Relaxed structures from a DFT study of Ru(CH3C(CH)CHC(CH2)CH3)(EtCp) adsorbed on Ru(10-15)

They can include metastable forms and reference structures, such as a clean host or a free molecule. Learned potentials proposed many of the starting structures, and made any amorphous part.

A slab (C14H19Ru101), relaxed in rev-vdW-DF2 with the first 50 atoms held:
134
Lattice="14.2115 0 0 -6.4626 11.9131 0 0 0 25" pbc="T T F"
Ru 7.378 0.919 6
Ru 6.086 3.301 6
Ru 4.793 5.684 6
Ru 3.501 8.067 6
Ru 2.208 10.449 6
Ru 0.273 0.148 6.134
Ru -1.02 2.53 6.134
Ru -2.312 4.913 6.134
Ru -3.605 7.296 6.134
Ru -4.897 9.678 6.134
Ru 4.793 1.058 6.803
Ru 3.501 3.441 6.803
Ru 2.208 5.824 6.803
Ru 0.916 8.206 6.803
Ru -0.377 10.589 6.803
Ru 11.899 0.287 6.937
Ru 10.607 2.67 6.937
Ru 9.314 5.053 6.937
Ru 8.022 7.435 6.937
Ru 6.729 9.818 6.937
Ru 2.208 1.198 7.607
Ru 0.916 3.581 7.607
Ru -0.377 5.963 7.607
Ru -1.669 8.346 7.607
Ru -2.962 10.729 7.607
Ru 9.314 0.427 7.741
Ru 8.022 2.81 7.741
Ru 6.729 5.192 7.741
Ru 5.437 7.575 7.741
Ru 4.144 9.957 7.741
Ru -0.377 1.338 8.411
Ru -1.669 3.72 8.411
Ru -2.962 6.103 8.411
Ru -4.254 8.485 8.411
Ru -5.547 10.868 8.411
Ru 6.729 0.567 8.544
Ru 5.437 2.949 8.544
Ru 4.144 5.332 8.544
Ru 2.852 7.714 8.544
Ru 1.559 10.097 8.544
Ru 11.25 1.477 9.214
Ru 9.957 3.86 9.214
Ru 8.665 6.242 9.214
Ru 7.372 8.625 9.214
Ru 6.08 11.008 9.214
Ru 4.144 0.706 9.348
Ru 2.852 3.089 9.348
Ru 1.559 5.471 9.348
Ru 0.267 7.854 9.348
Ru -1.026 10.237 9.348
Ru 8.672 1.623 10.009
Ru 7.384 3.999 10.009
Ru 6.083 6.378 10.02
Ru 4.782 8.765 10.009
Ru 3.504 11.151 10.027
Ru 1.563 0.853 10.123
Ru 0.275 3.238 10.118
Ru -1.015 5.616 10.116
Ru -2.309 8.007 10.127
Ru -3.607 10.38 10.129
Ru 6.085 1.757 10.793
Ru 4.786 4.135 10.797
Ru 3.494 6.532 10.774
Ru 2.217 8.899 10.79
Ru 0.904 11.286 10.798
Ru 13.19 0.978 10.946
Ru 11.882 3.365 10.949
Ru 10.583 5.738 10.94
Ru 9.296 8.132 10.943
Ru 8.011 10.512 10.919
Ru 2.176 4.267 11.639
Ru 0.875 6.649 11.621
Ru -0.402 9.028 11.648
Ru 10.585 1.119 11.731
Ru 3.468 1.881 11.653
Ru 9.296 3.494 11.747
Ru 7.996 5.88 11.735
Ru 6.727 8.21 11.705
Ru 5.401 10.676 11.727
Ru -1.697 11.406 11.657
Ru 0.907 2.072 12.32
Ru -0.423 4.405 12.335
Ru -1.719 6.788 12.336
Ru -2.988 9.161 12.34
Ru -4.291 11.564 12.327
Ru 7.979 1.234 12.473
Ru 6.676 3.627 12.471
Ru 5.394 5.983 12.468
Ru 2.801 10.79 12.481
Ru 4.107 8.403 12.649
Ru 12.592 2.212 13.106
Ru 11.282 4.603 13.095
Ru 10.003 6.962 13.091
Ru 8.649 9.35 13.14
Ru 5.482 1.424 13.228
Ru 4.197 3.765 13.23
Ru 0.292 10.988 13.232
Ru 7.386 11.738 13.164
Ru 2.853 6.111 13.281
Ru 1.535 8.579 13.306
Ru 5.966 9.652 13.968
C 4.05 8.307 14.829
H -1 7.341 14.911
C 7.68 9.103 14.968
H 12.208 1.857 15.109
C 3.846 6.854 15.105
C 2.741 8.954 15.143
C -5.898 11.506 15.219
C 8.668 10.078 15.297
C 13.427 0.036 15.351
H 1.372 0.314 15.385
H -0.221 2.148 15.44
H 4.662 6.205 15.421
C 2.465 6.651 15.413
H 7.715 8.101 15.421
H 4.937 8.733 15.395
C 1.78 7.947 15.467
H 2.669 9.995 15.463
C 13.138 1.484 15.648
C 5.901 10.961 15.646
H 4.897 11.417 15.643
H -3.423 10.307 15.708
H 2.052 5.748 15.868
C -0.632 7.202 15.941
H -0.318 6.151 16.036
H -4.047 8.665 15.986
H 0.174 9.211 16.097
C -4.291 9.734 16.074
C 0.51 8.171 16.248
H -1.477 7.369 16.625
H 6.075 10.41 16.587
H 12.839 1.624 16.704
H -4.427 9.977 17.143
H 0.775 8.085 17.322

A slab (C14H19Ru101), relaxed in rev-vdW-DF2 with the first 50 atoms held:
134
Lattice="14.2115 0 0 -6.4626 11.9131 0 0 0 25" pbc="T T F"
Ru 7.378 0.919 6
Ru 6.086 3.301 6
Ru 4.793 5.684 6
Ru 3.501 8.067 6
Ru 2.208 10.449 6
Ru 0.273 0.148 6.134
Ru -1.02 2.53 6.134
Ru -2.312 4.913 6.134
Ru -3.605 7.296 6.134
Ru -4.897 9.678 6.134
Ru 4.793 1.058 6.803
Ru 3.501 3.441 6.803
Ru 2.208 5.824 6.803
Ru 0.916 8.206 6.803
Ru -0.377 10.589 6.803
Ru 11.899 0.287 6.937
Ru 10.607 2.67 6.937
Ru 9.314 5.053 6.937
Ru 8.022 7.435 6.937
Ru 6.729 9.818 6.937
Ru 2.208 1.198 7.607
Ru 0.916 3.581 7.607
Ru -0.377 5.963 7.607
Ru -1.669 8.346 7.607
Ru -2.962 10.729 7.607
Ru 9.314 0.427 7.741
Ru 8.022 2.81 7.741
Ru 6.729 5.192 7.741
Ru 5.437 7.575 7.741
Ru 4.144 9.957 7.741
Ru -0.377 1.338 8.411
Ru -1.669 3.72 8.411
Ru -2.962 6.103 8.411
Ru -4.254 8.485 8.411
Ru -5.547 10.868 8.411
Ru 6.729 0.567 8.544
Ru 5.437 2.949 8.544
Ru 4.144 5.332 8.544
Ru 2.852 7.714 8.544
Ru 1.559 10.097 8.544
Ru 11.25 1.477 9.214
Ru 9.957 3.86 9.214
Ru 8.665 6.242 9.214
Ru 7.372 8.625 9.214
Ru 6.08 11.008 9.214
Ru 4.144 0.706 9.348
Ru 2.852 3.089 9.348
Ru 1.559 5.471 9.348
Ru 0.267 7.854 9.348
Ru -1.026 10.237 9.348
Ru 8.667 1.623 10.03
Ru 7.378 4.006 10.01
Ru 6.09 6.385 10.009
Ru 4.798 8.768 10.021
Ru 3.493 11.146 10.011
Ru 1.562 0.847 10.126
Ru 0.276 3.224 10.126
Ru -1.016 5.616 10.118
Ru -2.307 7.997 10.116
Ru -3.595 10.381 10.121
Ru 6.072 1.76 10.797
Ru 4.792 4.14 10.792
Ru 3.49 6.516 10.798
Ru 2.2 8.916 10.783
Ru 0.92 11.284 10.78
Ru 13.187 0.982 10.92
Ru 11.886 3.353 10.941
Ru 10.572 5.747 10.926
Ru 9.289 8.125 10.937
Ru 8.007 10.511 10.93
Ru 0.884 6.649 11.643
Ru -0.416 9.027 11.624
Ru -1.699 11.412 11.643
Ru 10.549 1.168 11.725
Ru 3.46 1.879 11.656
Ru 9.302 3.508 11.73
Ru 2.173 4.268 11.655
Ru 8.006 5.88 11.746
Ru 6.71 8.265 11.737
Ru 5.449 10.6 11.724
Ru 0.883 1.999 12.339
Ru -0.397 4.437 12.315
Ru -1.719 6.779 12.33
Ru -3.005 9.162 12.332
Ru -4.272 11.545 12.342
Ru 7.938 1.26 12.483
Ru 6.681 3.621 12.473
Ru 5.384 6.01 12.471
Ru 4.107 8.361 12.47
Ru 2.81 10.768 12.621
Ru 11.37 4.583 13.143
Ru 9.982 6.984 13.094
Ru 8.737 9.345 13.092
Ru 5.445 1.464 13.23
Ru 12.489 2.173 13.159
Ru 4.183 3.814 13.228
Ru 2.907 6.156 13.232
Ru 7.397 11.735 13.15
Ru 1.566 8.51 13.29
Ru 0.227 10.963 13.296
Ru 4.827 11.811 13.873
C 2.785 10.698 14.788
H -1.19 7.483 15.005
C 2.523 9.263 15.118
C 1.513 11.412 15.086
C 6.752 11.551 15.05
C -1.579 2.977 15.235
H 0.397 3.862 15.226
C 11.849 4.231 15.189
C 11.866 1.761 15.332
H 3.692 11.113 15.331
H 7.942 0.555 15.353
C 0.525 10.445 15.433
H 10.8 1.952 15.545
H 3.316 8.598 15.466
C 1.14 9.116 15.461
H 7.015 10.594 15.531
H 0.396 2.113 15.564
H -1.813 5.109 15.552
C -0.153 3.05 15.729
H 10.851 4.161 15.658
C 12.305 0.429 15.783
H -0.427 10.67 15.919
H 1.089 7.037 15.978
C -0.955 7.767 16.045
C 0.548 7.965 16.233
H -1.522 8.683 16.265
H -1.327 6.977 16.714
H -0.159 3.271 16.814
C 5.324 11.894 17.134
H 10.746 0.305 17.299
H 0.755 8.155 17.305
H 5.38 10.802 17.252
H 12.393 0.443 17.931
